Relaxed crystal structures

BaPd3Si5 (R3m), relaxed in r2SCAN:
{"group": "R3m", "cell": {"a": 6.94, "c": 12.469}, "sites": [["Ba", "3a", 0, 0, 0], ["Pd", "9b", 0.1392, 0.8608, 0.4207], ["Si", "3a", 0, 0, 0.274], ["Si", "3a", 0, 0, 0.7214], ["Si", "9b", 0.1997, 0.8003, 0.2303]]}

BaPd3Si5 (Pmmn), relaxed in r2SCAN:
{"group": "Pmmn", "origin": 2, "cell": {"a": 3.957, "b": 7.917, "c": 10.296}, "sites": [["Ba", "2b", 0.25, 0.75, 0.2475], ["Pd", "2a", 0.25, 0.25, 0.0214], ["Pd", "4e", 0.25, 0.5757, 0.6723], ["Si", "4e", 0.25, 0.5472, 0.9228], ["Si", "4e", 0.25, 0.403, 0.4786], ["Si", "2a", 0.25, 0.25, 0.2539]]}

BaPd3Si5 (Cm), relaxed in r2SCAN:
{"group": "Im", "cell": {"a": 9.554, "b": 3.836, "c": 9.184, "beta": 92.56}, "sites": [["Ba", "2a", 0.5, 0, 0.5], ["Si", "2a", 0.1872, 0, 0.2485], ["Si", "2a", 0.7563, 0, 0.1885], ["Si", "2a", 0.8274, 0, 0.7296], ["Si", "2a", 0.2739, 0, 0.8482], ["Si", "2a", 0.4407, 0, 0.048], ["Pd", "2a", 0.9622, 0, 0.3425], ["Pd", "2a", 0.6769, 0, 0.9455], ["Pd", "2a", 0.0654, 0, 0.6644]]}

BaPd3Si5 (Cm), relaxed in r2SCAN:
{"group": "Cm", "cell": {"a": 9.468, "b": 7.178, "c": 5.59, "beta": 113.39}, "sites": [["Ba", "2a", 0, 0, 0], ["Pd", "2a", 0.4716, 0, 0.1422], ["Pd", "4b", 0.3664, 0.206, 0.4742], ["Si", "2a", 0.2657, 0, 0.727], ["Si", "2a", 0.5877, 0, 0.8279], ["Si", "2a", 0.7509, 0, 0.304], ["Si", "4b", 0.1331, 0.286, 0.5409]]}

BaPd3Si5 (P63mc), relaxed in r2SCAN:
{"group": "P6_3mc", "cell": {"a": 6.834, "c": 8.015}, "sites": [["Ba", "2b", "1/3", "2/3", 0], ["Pd", "6c", 0.8641, 0.1359, 0.1647], ["Si", "2a", 0, 0, 0.9243], ["Si", "2b", "1/3", "2/3", 0.6107], ["Si", "6c", 0.7931, 0.2069, 0.8569]]}

BaPd3Si5 (P213), relaxed in r2SCAN:
{"group": "P2_13", "cell": {"a": 8.596}, "sites": [["Ba", "4a", 0.5007, 0.5007, 0.5007], ["Pd", "12b", 0.1344, 0.8847, 0.1386], ["Si", "12b", 0.8564, 0.123, 0.8468], ["Si", "4a", 0.1666, 0.1666, 0.1666], ["Si", "4a", 0.8259, 0.8259, 0.8259]]}

BaPd3Si5 (Amm2), relaxed in r2SCAN:
{"group": "Amm2", "cell": {"a": 4.2, "b": 4.414, "c": 18.287}, "sites": [["Ba", "2a", 0, 0, 0], ["Pd", "2a", 0, 0, 0.3462], ["Pd", "2b", 0.5, 0, 0.5832], ["Pd", "2b", 0.5, 0, 0.8514], ["Si", "2a", 0, 0, 0.2144], ["Si", "2a", 0, 0, 0.6473], ["Si", "2a", 0, 0, 0.7865], ["Si", "2b", 0.5, 0, 0.1458], ["Si", "2b", 0.5, 0, 0.4179]]}

BaPd3Si5 (C2/m), relaxed in r2SCAN:
{"group": "C2/m", "cell": {"a": 9.262, "b": 6.974, "c": 11.644, "beta": 112.22}, "sites": [["Ba", "2a", 0, 0, 0], ["Ba", "2c", 0, 0, 0.5], ["Pd", "4i", 0.4255, 0, 0.0823], ["Pd", "8j", 0.1512, 0.2906, 0.2856], ["Si", "4i", 0.2823, 0, 0.3645], ["Si", "4i", 0.2879, 0, 0.8663], ["Si", "4i", 0.4326, 0, 0.586], ["Si", "8j", 0.1316, 0.2897, 0.7794]]}

BaPd3Si5 (P21/m), relaxed in r2SCAN:
{"group": "P2_1/m", "cell": {"a": 9.943, "b": 6.93, "c": 5.757, "beta": 118.55}, "sites": [["Ba", "2e", 0.7331, 0.25, 0.0074], ["Pd", "4f", 0.1152, 0.4526, 0.4476], ["Pd", "2e", 0.4533, 0.25, 0.2991], ["Si", "2e", 0.3288, 0.25, 0.8274], ["Si", "2e", 0.1822, 0.25, 0.1728], ["Si", "4f", 0.3794, 0.4746, 0.5587], ["Si", "2e", 0.019, 0.25, 0.7023]]}

BaPd3Si5 (C2), relaxed in r2SCAN:
{"group": "C2", "cell": {"a": 12.061, "b": 6.606, "c": 9.404, "beta": 112.43}, "sites": [["Ba", "2a", 0, 0, 0], ["Ba", "2b", 0, 0.4899, 0.5], ["Pd", "4c", 0.0823, 0.9946, 0.6473], ["Pd", "4c", 0.1411, 0.4833, 0.944], ["Pd", "4c", 0.2196, 0.7009, 0.3716], ["Si", "4c", 0.0752, 0.5064, 0.1617], ["Si", "4c", 0.125, 0.9971, 0.4089], ["Si", "4c", 0.2064, 0.7825, 0.8534], ["Si", "4c", 0.218, 0.1954, 0.8489], ["Si", "4c", 0.2224, 0.3007, 0.3551]]}

BaPd3Si5 (C2/m), relaxed in r2SCAN:
{"group": "C2/m", "cell": {"a": 11.027, "b": 6.826, "c": 10.039, "beta": 112.4}, "sites": [["Ba", "2a", 0, 0, 0], ["Ba", "2d", 0, 0.5, 0.5], ["Pd", "4i", 0.1487, 0, 0.4442], ["Pd", "8j", 0.2293, 0.2052, 0.861], ["Si", "4i", 0.0872, 0, 0.6588], ["Si", "4i", 0.357, 0, 0.0801], ["Si", "4i", 0.4112, 0, 0.8296], ["Si", "8j", 0.2227, 0.2809, 0.3542]]}

SrPd3Si5 (R3m), relaxed in r2SCAN:
{"group": "R3m", "cell": {"a": 6.915, "c": 12.336}, "sites": [["Sr", "3a", 0, 0, 0], ["Pd", "9b", 0.1388, 0.8612, 0.4193], ["Si", "3a", 0, 0, 0.2693], ["Si", "3a", 0, 0, 0.7236], ["Si", "9b", 0.2001, 0.7999, 0.2298]]}

SrPd3Si5 (Pmmn), relaxed in r2SCAN:
{"group": "Pmmn", "origin": 2, "cell": {"a": 3.868, "b": 7.753, "c": 10.402}, "sites": [["Sr", "2b", 0.25, 0.75, 0.2458], ["Pd", "2a", 0.25, 0.25, 0.015], ["Pd", "4e", 0.25, 0.5709, 0.6756], ["Si", "4e", 0.25, 0.5469, 0.9202], ["Si", "4e", 0.25, 0.4041, 0.478], ["Si", "2a", 0.25, 0.25, 0.2449]]}
